Relaxed structures from a DFT study of these cases:
- Al on Ga's site with added H near the interface of amorphous HfO2 on amorphous InGaZnO4
- Al on Ga's site near the interface of amorphous HfO2 on amorphous InGaZnO4

They can include metastable forms and reference structures, such as a clean host or a free molecule. Learned potentials proposed many of the starting structures, and made any amorphous part.

A periodic cell (AlGa19Hf40In20O160Zn20, charge -1, net moment 1 μB), relaxed in HSE06:
260
Lattice="11 0 0 0 11 0 0 0 26.3517" pbc="T T T"
O 7.915 1.091 0.044
O 6.062 8.418 0.101
In 1.718 9.324 0.245
O 4.355 5.736 0.414
O 5.19 0.095 0.469
Ga 0.844 4.329 0.71
O 3.436 8.289 0.652
In 9.598 2.106 0.933
O 10.371 5.598 0.851
Zn 5.229 2.036 1.014
O 0.199 7.964 1.119
O 7.669 9.807 1.499
Zn 6.964 7.474 1.585
O 7.183 5.413 1.678
In 4.846 9.571 1.81
O 0.74 10.291 1.849
In 1.883 1.034 1.923
In 9.699 9.528 1.878
O 0.728 2.82 1.965
O 1.833 5.361 1.965
Zn 7.278 0.608 2.07
O 3.637 2.153 2.203
Ga 9 5.509 2.207
In 3.639 6.602 2.194
O 8.773 7.45 2.296
O 6.609 2.417 2.377
Ga 0.657 6.768 2.465
O 9.236 3.665 2.628
O 9.261 0.862 2.674
O 5.349 7.754 2.772
O 3.205 10.443 2.81
Zn 2.965 3.787 2.909
Zn 6.215 4.215 2.954
O 1.994 7.827 3.102
O 4.505 4.912 3.447
O 5.856 10.84 3.392
O 10.458 5.929 3.615
Ga 1.64 9.615 3.575
Zn 4.24 0.928 3.711
In 0.1 3.844 3.79
Zn 8.171 2.454 3.867
O 10.3 9.278 3.927
O 1.215 0.597 4.095
O 7.649 5.988 4.525
In 9.104 7.59 4.522
In 10.192 0.351 4.614
O 1.988 4.019 4.576
In 5.778 7.188 4.748
Ga 6.834 10.379 4.852
O 6.777 3.29 5.025
O 3.67 6.834 4.96
O 7.277 8.647 4.974
O 8.173 0.665 5.243
O 10.198 2.638 5.193
O 3.738 1.692 5.397
O 2.074 9.436 5.422
In 3.635 4.832 5.56
Ga 7.258 4.826 5.901
In 2.018 0.613 6.093
Zn 5.425 2.174 6.071
Ga 2.998 8.024 6.139
O 5.974 0.082 6.336
O 5.637 5.627 6.319
O 9.905 7.497 6.469
O 10.964 10.727 6.514
O 4.746 8.474 6.733
Zn 0.371 8.785 6.791
Ga 10.627 3.051 6.945
Ga 7.733 0.969 7.097
O 0.063 4.764 7.442
O 8.324 4.899 7.408
O 1.808 7.443 7.392
Ga 4.871 10.145 7.48
O 0.99 1.918 7.601
O 3.281 4.529 7.588
Ga 9.756 6.095 7.603
O 6.466 2.242 7.709
Zn 5.544 6.968 7.748
O 3.129 10.711 7.712
O 9.19 2.165 7.775
Zn 1.731 5.625 8.102
O 8.451 10.591 8.089
In 10.388 0.386 8.453
O 7.182 7.289 8.715
In 7.791 3.462 8.928
O 0.584 9.525 8.876
O 5.731 10.402 9.058
Zn 2.01 2.277 9.163
Ga 4.199 4.544 9.267
O 4.502 6.446 9.294
In 7.556 9.197 9.293
Ga 2.362 10.004 9.26
Zn 5.492 1.393 9.447
O 10.253 6.672 9.353
O 3.921 2.691 9.552
O 6.094 4.484 10.023
O 3.604 8.904 10.03
O 2.373 5.431 10.134
Ga 10.905 8.325 10.122
O 2.136 0.473 10.292
O 7.166 1.961 10.289
O 10.082 0.896 10.426
O 8.999 3.958 10.613
In 6.319 6.6 10.561
Ga 3.134 7.15 10.59
O 9.27 9.01 10.638
Ga 9.61 5.683 10.788
O 1.337 2.767 10.947
O 6.466 8.77 11.107
Ga 4.904 9.847 11.1
O 1.373 7.921 11.176
O 5.027 0.674 11.305
In 8.292 0.646 11.363
Zn 0.632 0.554 11.572
In 3.367 1.846 11.559
Ga 1.69 4.416 11.63
O 8.166 6.424 11.636
Zn 6.761 3.344 11.701
O 10.979 5.206 11.917
O 4.537 6.741 11.909
O 3.478 3.918 12.143
In 9.855 3.22 12.453
In 8.589 8.434 12.568
O 0.346 9.912 12.619
O 4.233 9.423 12.786
O 7.924 2.154 12.898
Ga 4.458 5.21 12.889
Al 1.025 8.312 12.994
O 8.111 10.5 13.039
O 10.784 1.562 13.204
O 6.172 4.511 13.167
O 2.652 1.037 13.326
O 1.96 6.742 13.447
O 10.431 7.514 13.362
Zn 5.519 8.247 13.47
O 1.179 3.928 13.595
Zn 7.742 5.784 13.705
O 7.225 7.627 13.849
Zn 10.278 10.713 13.945
O 9.384 4.596 13.985
Hf 0.216 5.727 14.115
Zn 3.245 10.325 14.127
Hf 1.432 2.132 14.455
Hf 7.436 0.969 14.632
O 4.236 5.511 14.714
O 1.811 8.856 14.699
O 5.661 2.26 15.095
Hf 2.965 7.149 15.238
O 4.704 8.199 15.312
Hf 5.653 4.239 15.404
O 8.978 10.891 15.398
O 0.68 0.326 15.52
O 8.451 2.359 15.715
O 7.334 5.19 15.668
O 6.093 10.831 15.723
O 2.884 2.613 15.849
O 1.639 5.673 15.815
O 0.114 2.799 15.937
O 10.193 6.017 15.903
O 3.351 10.723 16.043
Hf 9.18 4.276 16.184
Hf 4.522 1.251 16.526
Hf 10.018 1.163 16.569
Hf 1.316 9.74 16.7
Hf 5.829 9.032 16.758
O 7.509 8.052 16.933
O 2.397 7.866 17.116
O 10.802 8.264 17.123
O 5.388 4.296 17.344
Hf 0.591 6.414 17.428
Hf 1.762 3.352 17.471
O 10.879 4.344 17.647
O 10.487 10.606 17.81
O 5.092 7.413 17.912
O 5.85 1.476 18.04
O 8.306 4.621 17.953
Hf 9.041 8.759 18.129
Hf 6.742 6.109 18.155
O 9.335 1.973 18.294
O 3.472 2.282 18.259
O 2.258 10.27 18.342
O 2.098 5.152 18.54
O 5.102 9.929 18.501
O 7.963 10.405 18.557
O 1.033 1.986 18.654
Hf 3.544 8.509 19.006
Hf 5.217 3.215 19.152
O 8.125 7.19 19.197
Hf 9.827 3.764 19.291
O 10.588 6.147 19.31
Hf 9.677 0.405 19.637
Hf 6.314 0.254 19.738
Hf 2.558 0.846 19.678
O 5.838 5.298 19.701
O 1.668 7.779 19.679
O 9.983 8.986 19.957
O 6.839 2.513 20.172
O 4.559 1.276 20.366
Hf 1.374 5.775 20.358
O 8.634 4.767 20.521
O 0.532 0.171 20.603
O 4.258 7.601 20.65
O 3.002 9.928 20.604
O 9.718 2.188 20.737
O 0.415 4.043 20.714
O 4.172 3.831 20.789
O 8.107 0.173 20.914
Hf 9.254 6.672 20.903
Hf 0.797 9.127 21.026
O 2.274 2.003 21.378
O 5.991 9.921 21.428
Hf 4.665 5.726 21.59
Hf 7.525 3.562 21.741
O 0.157 7.032 21.733
Hf 0.383 2.242 21.867
O 7.926 7.827 21.861
O 2.539 5.934 21.969
Hf 4.189 9.23 22.245
Hf 4.127 2.335 22.318
O 6.503 5.221 22.28
Hf 7.907 9.777 22.381
O 2.08 8.691 22.588
O 10.077 9.557 22.56
O 4.046 0.232 22.838
O 8.938 5.619 22.837
O 6.164 2.441 22.883
O 5.085 7.393 23.075
O 8.736 2.877 23.215
O 4.141 4.289 23.206
O 0.6 0.82 23.442
Hf 1.531 6.968 23.436
O 0.408 3.394 23.517
Hf 7.244 6.734 23.558
O 8.515 0.115 24.002
O 7.239 8.781 24.096
O 3.25 2.114 24.289
Hf 9.684 4.423 24.324
Hf 10.401 10.411 24.367
O 3.976 9.276 24.488
O 6.125 0.332 24.581
Hf 7.34 1.995 24.557
O 0.091 6.026 24.571
O 2.953 6.354 24.679
Hf 4.128 0.245 24.87
O 5.887 5.866 24.883
O 0.624 8.633 24.885
Hf 1.194 2.059 24.994
Hf 3.972 4.366 25.17
O 8.498 6.391 25.223
Hf 4.579 7.435 25.313
O 8.178 3.663 25.504
O 5.523 3.099 25.756
Hf 10.16 7.278 25.848
Hf 7.283 10.036 25.779
O 10.81 0.784 25.91
O 10.701 3.319 25.918
O 9.306 9.247 25.87
O 2.223 3.702 25.982
O 2.384 0.378 26.111
Zn 6.79 4.799 26.249

A periodic cell (AlGa19HHf40In20O160Zn20, charge +1), relaxed in r2SCAN:
261
Lattice="11 0 0 0 11 0 0 0 26.3517" pbc="T T T"
O 7.872 1.051 0.061
O 6.049 8.407 0.107
In 1.72 9.324 0.233
O 4.38 5.713 0.433
O 5.181 0.093 0.467
Ga 0.875 4.345 0.715
O 3.434 8.275 0.667
In 9.534 2.167 0.886
O 10.387 5.61 0.892
Zn 5.23 2.03 0.988
O 0.207 7.974 1.122
O 7.634 9.782 1.536
Zn 6.982 7.515 1.592
O 7.188 5.443 1.675
In 4.84 9.572 1.819
In 1.887 1.05 1.903
In 9.699 9.561 1.864
O 0.743 10.305 1.856
O 0.754 2.848 1.984
O 1.846 5.369 1.993
Zn 7.263 0.603 2.063
O 3.66 2.164 2.199
Ga 8.999 5.523 2.234
In 3.636 6.611 2.194
O 8.785 7.463 2.319
O 6.609 2.43 2.362
Ga 0.653 6.777 2.473
O 9.226 3.677 2.639
O 9.244 0.885 2.662
Zn 6.178 4.227 2.845
O 5.357 7.752 2.785
O 3.205 10.456 2.835
Zn 2.951 3.788 2.894
O 1.988 7.832 3.139
O 5.852 10.862 3.406
O 4.518 4.892 3.47
Ga 1.623 9.623 3.579
Zn 4.239 0.95 3.709
O 10.466 5.94 3.65
Zn 8.141 2.46 3.827
In 0.104 3.852 3.788
O 10.326 9.3 3.937
O 1.225 0.623 4.104
O 7.67 5.977 4.531
In 9.123 7.605 4.525
In 10.192 0.385 4.597
O 1.998 3.993 4.592
In 5.791 7.159 4.743
Ga 6.84 10.368 4.846
O 3.677 6.812 4.972
O 7.28 8.637 5.008
O 6.805 3.24 5.067
O 8.176 0.653 5.248
O 10.201 2.642 5.198
O 3.75 1.732 5.401
O 2.07 9.44 5.448
In 3.657 4.791 5.553
Ga 7.278 4.801 5.89
In 2.024 0.635 6.088
Zn 5.444 2.157 6.061
Ga 2.995 8.008 6.134
O 5.98 0.076 6.345
O 5.647 5.584 6.33
O 9.912 7.529 6.49
O 10.964 10.748 6.514
O 4.744 8.457 6.754
Zn 0.386 8.808 6.769
Ga 10.631 3.063 6.938
Ga 7.74 0.972 7.085
O 0.07 4.773 7.441
O 8.343 4.899 7.402
O 1.822 7.45 7.427
Ga 4.87 10.139 7.465
O 0.997 1.934 7.611
O 3.287 4.501 7.587
Ga 9.765 6.109 7.6
O 6.458 2.231 7.723
Zn 5.554 6.942 7.731
O 3.148 10.748 7.724
O 9.191 2.167 7.767
Zn 1.739 5.612 8.068
O 8.45 10.604 8.107
In 10.399 0.404 8.45
O 7.196 7.244 8.7
In 7.807 3.462 8.919
O 0.584 9.534 8.864
O 5.745 10.385 9.061
Zn 2.007 2.287 9.168
Ga 2.355 10.012 9.242
Ga 4.209 4.517 9.255
O 4.513 6.434 9.29
O 10.266 6.694 9.349
In 7.615 9.147 9.26
Zn 5.507 1.43 9.428
O 3.923 2.665 9.552
O 6.093 4.467 10
O 3.602 8.898 10.011
O 2.36 5.409 10.095
Ga 10.919 8.337 10.12
O 2.144 0.458 10.31
O 7.176 1.96 10.289
O 10.096 0.926 10.426
Ga 3.118 7.114 10.503
O 9.012 3.972 10.587
In 6.331 6.57 10.565
O 9.282 9.036 10.635
Ga 9.626 5.694 10.782
O 1.341 2.759 10.948
Ga 4.997 9.881 10.874
O 6.467 8.748 11.096
O 1.396 7.931 11.18
O 5.054 0.656 11.307
In 8.308 0.638 11.368
Zn 0.635 0.542 11.575
In 3.378 1.835 11.569
Ga 1.696 4.415 11.627
O 8.184 6.446 11.627
Zn 6.774 3.334 11.706
O 10.995 5.214 11.908
O 4.504 6.805 11.924
O 3.505 3.938 12.091
In 9.882 3.206 12.424
H 3.542 8.75 12.426
In 8.621 8.454 12.591
O 0.286 9.883 12.597
O 4.167 9.435 12.698
O 7.952 2.164 12.885
Ga 4.454 5.231 12.88
Al 0.985 8.293 13.011
O 8.011 10.488 13.021
O 6.18 4.548 13.11
O 10.818 1.543 13.185
O 2.678 1.004 13.341
O 10.418 7.485 13.374
Zn 5.552 8.191 13.441
O 1.963 6.744 13.452
O 1.215 3.924 13.57
Zn 7.774 5.768 13.693
O 7.249 7.615 13.855
O 9.397 4.578 13.969
Zn 10.348 10.718 13.993
Hf 0.216 5.697 14.133
Zn 3.174 10.345 14.238
Hf 1.452 2.143 14.462
Hf 7.444 0.966 14.621
O 4.24 5.526 14.703
O 1.822 8.875 14.657
O 5.673 2.265 15.054
O 4.666 8.258 15.2
Hf 2.957 7.131 15.256
Hf 5.652 4.238 15.395
O 9.01 10.896 15.372
O 0.712 0.323 15.525
O 7.334 5.191 15.637
O 8.448 2.355 15.721
O 6.105 10.832 15.698
O 2.903 2.626 15.834
O 1.631 5.642 15.82
O 0.115 2.805 15.906
O 10.179 6.015 15.897
O 3.402 10.703 16.11
Hf 9.166 4.271 16.193
Hf 4.542 1.278 16.524
Hf 10.026 1.179 16.581
Hf 5.778 9.047 16.735
Hf 1.26 9.727 16.749
O 7.463 8.081 16.922
O 2.356 7.87 17.098
O 10.766 8.255 17.126
O 5.373 4.274 17.322
Hf 0.569 6.405 17.443
Hf 1.766 3.36 17.471
O 10.865 4.334 17.639
O 5.024 7.396 17.831
O 10.478 10.606 17.814
O 8.279 4.638 17.947
O 5.851 1.47 18.03
Hf 6.718 6.121 18.141
Hf 9.004 8.764 18.136
O 9.327 1.994 18.294
O 3.467 2.286 18.258
O 2.218 10.256 18.358
O 2.092 5.154 18.54
O 5.103 9.907 18.511
O 1.021 1.966 18.615
O 7.96 10.428 18.564
Hf 3.528 8.499 19.008
Hf 5.209 3.218 19.153
O 8.089 7.194 19.187
Hf 9.811 3.797 19.305
O 10.567 6.123 19.308
Hf 9.65 0.434 19.643
Hf 2.549 0.847 19.677
O 5.813 5.307 19.681
O 1.648 7.773 19.67
Hf 6.301 0.247 19.751
O 9.961 8.93 19.964
O 6.835 2.507 20.158
O 4.551 1.273 20.362
Hf 1.373 5.771 20.372
O 8.61 4.791 20.531
O 0.496 0.175 20.603
O 4.257 7.595 20.636
O 2.993 9.929 20.603
O 0.418 4.032 20.705
O 9.674 2.217 20.76
O 4.156 3.83 20.784
O 8.097 0.178 20.929
Hf 9.245 6.7 20.907
Hf 0.775 9.127 21.033
O 2.258 1.998 21.37
O 5.975 9.921 21.434
Hf 4.665 5.721 21.586
Hf 7.53 3.536 21.737
O 0.152 7.023 21.739
Hf 0.369 2.239 21.871
O 7.891 7.83 21.852
O 2.541 5.935 21.979
Hf 4.171 9.227 22.248
Hf 4.116 2.334 22.317
O 6.506 5.202 22.273
Hf 7.889 9.78 22.395
O 2.068 8.689 22.588
O 10.065 9.551 22.56
O 4.021 0.224 22.832
O 6.15 2.419 22.87
O 8.953 5.646 22.856
O 5.078 7.386 23.078
O 4.142 4.289 23.206
O 8.702 2.897 23.261
O 0.601 0.816 23.445
Hf 1.525 6.965 23.45
O 0.399 3.4 23.512
Hf 7.243 6.722 23.552
O 8.508 0.113 24.013
O 7.247 8.758 24.114
O 3.251 2.117 24.288
Hf 9.685 4.422 24.344
Hf 10.392 10.417 24.368
O 3.951 9.265 24.502
O 6.113 0.302 24.563
Hf 7.298 1.994 24.58
O 0.09 6.022 24.596
O 2.947 6.342 24.698
Hf 4.116 0.24 24.863
O 5.884 5.839 24.875
O 0.608 8.628 24.88
Hf 1.195 2.065 24.997
Hf 4 4.35 25.174
O 8.482 6.342 25.262
Hf 4.576 7.422 25.309
O 8.238 3.599 25.619
O 5.566 3.061 25.718
Hf 7.267 10.022 25.787
O 10.786 0.808 25.915
O 10.743 3.35 25.921
Hf 10.151 7.274 25.865
O 9.296 9.249 25.902
O 2.26 3.688 26.009
O 2.375 0.388 26.112
Zn 6.868 4.848 26.224

A periodic cell (AlGa19HHf40In20O160Zn20, charge +1), relaxed in r2SCAN:
261
Lattice="11 0 0 0 11 0 0 0 26.3517" pbc="T T T"
O 7.874 1.05 0.054
O 6.049 8.407 0.11
In 1.722 9.329 0.234
O 4.381 5.706 0.427
O 5.183 0.097 0.463
Ga 0.88 4.347 0.718
O 3.433 8.274 0.663
In 9.532 2.168 0.875
O 10.388 5.606 0.875
Zn 5.233 2.032 0.989
O 0.207 7.969 1.133
O 7.632 9.783 1.535
Zn 6.964 7.493 1.59
O 7.176 5.427 1.678
In 4.85 9.571 1.814
In 1.892 1.055 1.9
In 9.697 9.554 1.86
O 0.75 10.302 1.861
O 0.764 2.853 1.986
O 1.838 5.372 2.012
Zn 7.266 0.602 2.069
O 3.663 2.179 2.208
Ga 8.998 5.516 2.201
In 3.632 6.603 2.173
O 8.764 7.447 2.319
O 6.614 2.429 2.357
Ga 0.654 6.79 2.499
O 9.252 0.884 2.647
O 9.228 3.676 2.618
O 5.337 7.744 2.789
O 3.218 10.468 2.823
Zn 2.963 3.795 2.929
Zn 6.175 4.216 2.878
O 2.001 7.834 3.159
O 5.847 10.862 3.401
O 4.52 4.91 3.503
O 10.451 5.939 3.647
Ga 1.659 9.634 3.579
Zn 4.246 0.963 3.711
Zn 8.157 2.457 3.823
In 0.098 3.857 3.774
O 10.292 9.284 3.931
O 1.232 0.611 4.1
In 9.079 7.596 4.521
In 10.189 0.368 4.57
O 1.983 3.986 4.617
O 7.615 5.964 4.57
In 5.749 7.108 4.739
Ga 6.81 10.343 4.852
O 6.8 3.226 5.048
O 3.657 6.777 5.042
O 7.229 8.607 5.01
O 8.164 0.625 5.223
O 10.174 2.638 5.163
O 3.74 1.766 5.404
O 2.13 9.46 5.45
In 3.61 4.762 5.626
Ga 7.237 4.77 5.918
In 2.041 0.61 6.089
Zn 5.457 2.132 6.051
Ga 2.998 8.014 6.171
O 5.942 0.072 6.336
O 5.59 5.505 6.401
O 9.895 7.517 6.476
O 10.981 10.717 6.47
O 4.73 8.466 6.792
Zn 0.373 8.79 6.765
Ga 10.62 3.059 6.901
Ga 7.739 0.954 7.056
O 0.074 4.76 7.438
O 8.339 4.886 7.402
O 1.78 7.45 7.409
Ga 4.855 10.144 7.518
O 1.004 1.933 7.559
Ga 9.761 6.096 7.582
O 9.197 2.15 7.727
O 6.49 2.23 7.705
O 3.16 4.406 7.707
Zn 5.591 6.962 7.732
O 3.149 10.826 7.814
O 8.462 10.554 8.017
Zn 1.684 5.692 8.191
In 10.393 0.37 8.371
Zn 2.244 2.779 8.721
O 7.231 7.247 8.703
In 7.838 3.446 8.921
O 0.617 9.564 8.86
O 5.791 10.391 9.061
Ga 4.283 4.561 9.34
O 4.536 6.442 9.275
O 10.328 6.673 9.324
In 7.614 9.17 9.254
Ga 2.362 10.08 9.347
Zn 5.551 1.365 9.394
O 4.037 2.669 9.515
O 6.139 4.493 10.035
O 3.66 8.92 9.97
O 2.373 5.502 10.136
Ga 10.957 8.338 10.095
O 9.937 0.9 10.299
O 7.166 1.995 10.299
O 1.474 2.899 10.6
O 9.076 3.957 10.556
In 6.362 6.607 10.579
Ga 3.175 7.19 10.576
O 9.322 8.998 10.623
O 2.093 0.27 10.681
Ga 9.66 5.689 10.757
O 6.535 8.791 11.103
Ga 4.946 9.843 11.077
Zn 0.531 1.309 11.178
O 1.422 7.956 11.173
O 5.111 0.669 11.293
In 8.212 0.614 11.356
In 3.398 1.814 11.474
Ga 1.704 4.439 11.609
O 8.216 6.41 11.631
Zn 6.65 3.311 11.705
O 10.988 5.205 11.924
O 4.572 6.759 11.899
O 3.536 3.936 12.011
H 1.15 10.421 12.156
In 9.683 3.281 12.514
In 8.622 8.399 12.559
O 0.472 9.902 12.631
O 4.231 9.418 12.752
O 7.866 2.13 12.908
Ga 4.447 5.216 12.884
O 10.834 1.636 13.025
Al 1.117 8.243 13.013
O 8.285 10.482 13.033
O 6.176 4.518 13.147
O 2.753 1.105 13.334
O 2.014 6.688 13.433
O 10.493 7.534 13.361
O 1.257 3.928 13.526
Zn 5.506 8.242 13.47
Zn 7.712 5.8 13.745
O 7.219 7.638 13.836
Zn 10.278 10.858 13.843
O 9.367 4.649 14.01
Hf 0.249 5.71 14.13
Zn 3.325 10.359 14.124
Hf 1.491 2.147 14.447
Hf 7.429 0.995 14.684
O 4.241 5.507 14.704
O 1.863 8.836 14.669
O 5.665 2.268 15.103
Hf 2.994 7.145 15.263
O 4.719 8.212 15.304
O 0.681 0.348 15.432
Hf 5.65 4.245 15.426
O 9.007 10.942 15.383
O 8.437 2.398 15.724
O 7.325 5.217 15.684
O 6.092 10.827 15.713
O 2.9 2.653 15.836
O 1.649 5.654 15.821
O 0.098 2.844 15.861
O 10.207 6.037 15.902
O 3.335 10.745 16.022
Hf 9.19 4.302 16.217
Hf 4.521 1.265 16.534
Hf 10.046 1.2 16.568
Hf 1.316 9.761 16.675
Hf 5.848 9.033 16.769
O 7.523 8.046 16.916
O 2.398 7.874 17.11
O 10.814 8.28 17.108
O 5.365 4.298 17.349
Hf 0.603 6.436 17.445
Hf 1.777 3.386 17.465
O 10.883 4.346 17.645
O 10.515 10.631 17.782
O 5.087 7.413 17.898
O 5.859 1.48 18.026
O 8.303 4.635 17.97
Hf 9.049 8.763 18.122
Hf 6.748 6.122 18.16
O 9.332 1.993 18.289
O 3.472 2.289 18.251
O 2.258 10.279 18.315
O 2.117 5.166 18.543
O 5.103 9.935 18.497
O 7.968 10.411 18.529
O 1.024 1.982 18.594
Hf 3.542 8.511 19.001
Hf 5.218 3.22 19.157
O 8.124 7.203 19.198
Hf 9.833 3.78 19.308
O 10.588 6.146 19.306
Hf 9.679 0.418 19.625
Hf 6.316 0.258 19.737
Hf 2.554 0.849 19.665
O 5.846 5.303 19.706
O 1.662 7.783 19.665
O 9.991 8.99 19.945
O 6.845 2.506 20.16
O 4.559 1.277 20.356
Hf 1.386 5.779 20.369
O 8.64 4.779 20.542
O 0.53 0.185 20.589
O 4.263 7.606 20.643
O 2.995 9.935 20.592
O 0.433 4.039 20.706
O 9.704 2.199 20.751
O 4.162 3.837 20.782
O 8.114 0.169 20.902
Hf 9.259 6.688 20.914
Hf 0.798 9.137 21.027
O 2.27 2.008 21.362
O 5.986 9.931 21.43
Hf 4.676 5.729 21.585
Hf 7.526 3.546 21.736
O 0.164 7.036 21.736
Hf 0.385 2.24 21.869
O 7.912 7.835 21.852
O 2.551 5.943 21.978
Hf 4.182 9.231 22.242
Hf 4.121 2.337 22.311
O 6.516 5.212 22.283
Hf 7.9 9.786 22.384
O 2.083 8.697 22.589
O 10.078 9.562 22.554
O 4.025 0.229 22.829
O 6.156 2.421 22.87
O 8.964 5.654 22.861
O 5.088 7.393 23.08
O 4.151 4.293 23.2
O 8.708 2.905 23.251
O 0.613 0.818 23.443
Hf 1.534 6.972 23.446
O 0.405 3.402 23.513
Hf 7.257 6.73 23.559
O 8.516 0.123 24.002
O 7.257 8.767 24.111
O 3.26 2.126 24.288
Hf 9.694 4.424 24.343
Hf 10.399 10.422 24.363
O 3.962 9.27 24.5
O 6.119 0.304 24.559
Hf 7.31 1.99 24.57
O 0.099 6.026 24.591
O 2.953 6.343 24.695
Hf 4.123 0.244 24.86
O 5.896 5.846 24.878
O 0.615 8.633 24.882
Hf 1.201 2.069 24.997
Hf 4 4.347 25.166
O 8.492 6.352 25.263
Hf 4.581 7.423 25.301
O 8.244 3.599 25.613
O 5.57 3.067 25.72
Hf 7.271 10.024 25.787
O 10.792 0.81 25.913
O 10.75 3.349 25.921
Hf 10.161 7.276 25.862
O 9.302 9.254 25.903
O 2.262 3.693 26.01
O 2.38 0.394 26.112
Zn 6.849 4.822 26.229
